Relaxed crystal structures

Os7RhSi8 (R3), relaxed in r2SCAN:
{"group": "R3", "cell": {"a": 6.714, "c": 16.516}, "sites": [["Rh", "3a", 0, 0, 0.062], ["Os", "3a", 0, 0, 0.5614], ["Os", "9b", 0.9153, 0.3311, 0.145], ["Os", "9b", 0.9188, 0.3358, 0.6447], ["Si", "3a", 0, 0, 0.417], ["Si", "3a", 0, 0, 0.9179], ["Si", "9b", 0.7236, 0.9477, 0.1939], ["Si", "9b", 0.7244, 0.9492, 0.6931]]}

Os11IrSi12 (P3), relaxed in r2SCAN:
{"group": "P3", "cell": {"a": 6.731, "c": 8.258}, "sites": [["Ir", "1a", 0, 0, 0.1236], ["Os", "1c", "2/3", "1/3", 0.4585], ["Os", "1b", "1/3", "2/3", 0.7897], ["Os", "3d", 0.083, 0.6683, 0.2936], ["Os", "3d", 0.7517, 0.0018, 0.6266], ["Os", "3d", 0.4178, 0.3365, 0.9583], ["Si", "1a", 0, 0, 0.8362], ["Si", "1c", "2/3", "1/3", 0.1693], ["Si", "1b", "1/3", "2/3", 0.5024], ["Si", "3d", 0.2776, 0.0517, 0.3911], ["Si", "3d", 0.9428, 0.386, 0.7219], ["Si", "3d", 0.6071, 0.7186, 0.056]]}

Os15PtSi16 (R3), relaxed in r2SCAN:
{"group": "R3", "cell": {"a": 13.461, "c": 8.279}, "sites": [["Pt", "3a", 0, 0, 0.1279], ["Os", "9b", 0.5016, 0, 0.124], ["Os", "9b", 0.956, 0.6648, 0.2949], ["Os", "9b", 0.4583, 0.6662, 0.2931], ["Os", "9b", 0.9594, 0.1667, 0.2971], ["Os", "9b", 0.4599, 0.1655, 0.2879], ["Si", "3a", 0, 0, 0.8365], ["Si", "9b", 0.496, -0.0025, 0.8359], ["Si", "9b", 0.8616, 0.9751, 0.3943], ["Si", "9b", 0.3603, 0.9741, 0.3886], ["Si", "9b", 0.8656, 0.474, 0.39], ["Si", "9b", 0.3626, 0.474, 0.3893]]}

Os15PdSi16 (R3), relaxed in r2SCAN:
{"group": "R3", "cell": {"a": 13.436, "c": 8.271}, "sites": [["Pd", "3a", 0, 0, 0.1375], ["Os", "9b", 0.5006, 0.0003, 0.1247], ["Os", "9b", 0.957, 0.6652, 0.2944], ["Os", "9b", 0.4583, 0.6663, 0.293], ["Os", "9b", 0.9586, 0.1669, 0.2966], ["Os", "9b", 0.462, 0.1687, 0.2883], ["Si", "3a", 0, 0, 0.841], ["Si", "9b", 0.4962, 0.9968, 0.8363], ["Si", "9b", 0.8616, 0.9747, 0.3938], ["Si", "9b", 0.362, 0.9751, 0.3893], ["Si", "9b", 0.8634, 0.4739, 0.3892], ["Si", "9b", 0.362, 0.4741, 0.3893]]}

Os11IrSi12 (P1), relaxed in r2SCAN:
{"group": "P1", "cell": {"a": 6.719, "b": 6.739, "c": 8.26, "alpha": 89.84, "beta": 90.13, "gamma": 120}, "sites": [["Ir", "1a", 0.0933, 0.6695, 0.2932], ["Os", "1a", 0.3333, 0.416, 0.2924], ["Os", "1a", 0.5884, 0.9165, 0.2942], ["Os", "1a", 0, -0.0015, 0.1253], ["Os", "1a", 0.6678, 0.3341, 0.457], ["Os", "1a", 0.333, 0.666, 0.7916], ["Os", "1a", 0.7501, 0.0048, 0.6287], ["Os", "1a", 1.0027, 0.7593, 0.6262], ["Os", "1a", 0.2524, 0.2547, 0.626], ["Os", "1a", 0.4143, 0.3321, 0.9592], ["Os", "1a", 0.6604, 0.0772, 0.9612], ["Os", "1a", 0.9113, 0.574, 0.9594], ["Si", "1a", 0.0005, 0.0037, 0.837], ["Si", "1a", 0.6616, 0.3267, 0.1696], ["Si", "1a", 0.3406, 0.6675, 0.505], ["Si", "1a", 0.2749, 0.0527, 0.3917], ["Si", "1a", 0.9492, 0.2231, 0.391], ["Si", "1a", 0.7804, 0.7247, 0.3893], ["Si", "1a", 0.9417, 0.39, 0.7203], ["Si", "1a", 0.6174, 0.5581, 0.7246], ["Si", "1a", 0.4395, 0.0561, 0.7229], ["Si", "1a", 0.6097, 0.7162, 0.0567], ["Si", "1a", 0.2763, 0.8857, 0.052], ["Si", "1a", 0.1074, 0.3868, 0.0552]]}

Os11IrSi12 (P4/mmm), relaxed in r2SCAN:
{"group": "P4/mmm", "cell": {"a": 5.877, "c": 8.821}, "sites": [["Ir", "1a", 0, 0, 0], ["Os", "2f", 0, 0.5, 0], ["Os", "1c", 0.5, 0.5, 0], ["Os", "2g", 0, 0, 0.3319], ["Os", "4i", 0, 0.5, 0.333], ["Os", "2h", 0.5, 0.5, 0.3341], ["Si", "8r", 0.2527, 0.2527, 0.1689], ["Si", "4k", 0.2495, 0.2495, 0.5]]}
